Relaxed structures from a DFT study of NH3 adsorbed on bare anatase TiO2(001)

They can include metastable forms and reference structures, such as a clean host or a free molecule. Learned potentials proposed many of the starting structures, and made any amorphous part.

A slab (H3NO72Ti36), relaxed in r2SCAN+rVV10 with the first 54 atoms held:
112
Lattice="11.3252 0 0 0 11.3252 0 0 0 25" pbc="T T F"
O 3.769 2.027 5
O 7.544 2.027 5
O 11.319 2.027 5
O 3.769 5.802 5
O 7.544 5.802 5
O 11.319 5.802 5
O 3.769 9.577 5
O 7.544 9.577 5
O 11.319 9.577 5
Ti 3.769 3.681 5.552
Ti 7.544 3.681 5.552
Ti 11.319 3.681 5.552
Ti 3.769 7.456 5.552
Ti 7.544 7.456 5.552
Ti 11.319 7.456 5.552
Ti 3.769 11.231 5.552
Ti 7.544 11.231 5.552
Ti 11.319 11.231 5.552
O 1.882 0.134 5.915
O 5.657 0.134 5.915
O 9.432 0.134 5.915
O 1.882 3.909 5.915
O 5.657 3.909 5.915
O 9.432 3.909 5.915
O 1.882 7.684 5.915
O 5.657 7.684 5.915
O 9.432 7.684 5.915
O 3.769 3.637 7.476
O 7.544 3.637 7.476
O 11.319 3.637 7.476
O 3.769 7.412 7.476
O 7.544 7.412 7.476
O 11.319 7.412 7.476
O 3.769 11.187 7.476
O 7.544 11.187 7.476
O 11.319 11.187 7.476
Ti 1.881 3.761 7.87
Ti 5.657 3.761 7.87
Ti 9.432 3.761 7.87
Ti 1.881 7.536 7.87
Ti 5.657 7.536 7.87
Ti 9.432 7.536 7.87
Ti 1.881 11.311 7.87
Ti 5.657 11.311 7.87
Ti 9.432 11.311 7.87
O 1.881 1.839 8.29
O 5.657 1.839 8.29
O 9.432 1.839 8.29
O 1.881 5.614 8.29
O 5.657 5.614 8.29
O 9.432 5.614 8.29
O 1.881 9.389 8.29
O 5.657 9.389 8.29
O 9.432 9.389 8.29
O 5.617 7.501 9.85
O 9.471 7.501 9.85
O 1.881 3.723 9.861
O 5.647 3.732 9.851
O 9.441 3.732 9.85
O 1.882 7.513 9.858
O 1.881 11.269 9.856
O 5.716 11.27 9.871
O 9.373 11.27 9.871
Ti 1.881 1.871 10.286
Ti 5.71 1.87 10.3
Ti 9.378 1.87 10.3
Ti 5.636 5.635 10.255
Ti 9.452 5.635 10.255
Ti 1.882 5.651 10.269
Ti 1.882 9.427 10.286
Ti 5.684 9.421 10.264
Ti 9.405 9.421 10.264
O 7.544 5.551 10.636
O 7.544 9.183 10.648
O 3.77 1.717 10.676
O 11.318 1.717 10.676
O 7.544 1.829 10.692
O 0.007 5.521 10.662
O 3.756 5.521 10.662
O 3.792 9.335 10.689
O 11.296 9.335 10.689
O 1.881 2.015 12.249
O 5.643 2.121 12.222
O 9.445 2.121 12.222
O 5.649 5.796 12.2
O 9.44 5.795 12.2
O 1.881 5.852 12.229
O 1.881 9.57 12.238
O 5.736 9.545 12.273
O 9.352 9.544 12.272
Ti 7.544 5.67 12.545
Ti 3.786 1.794 12.577
Ti 11.303 1.794 12.577
Ti 0.002 5.591 12.591
Ti 3.761 5.591 12.591
Ti 7.544 9.049 12.621
Ti 3.782 9.382 12.596
Ti 11.307 9.382 12.596
Ti 7.544 2.322 12.776
O 3.816 0.122 13.133
O 11.272 0.122 13.133
O 0.018 3.95 13.141
O 3.745 3.95 13.141
O 3.795 7.735 13.17
O 11.293 7.734 13.169
O 7.544 7.434 13.266
O 7.543 4.115 13.372
O 7.544 1.296 14.076
H 7.545 11.099 14.385
N 7.546 10.042 14.494
H 6.729 9.783 15.039
H 8.363 9.782 15.037
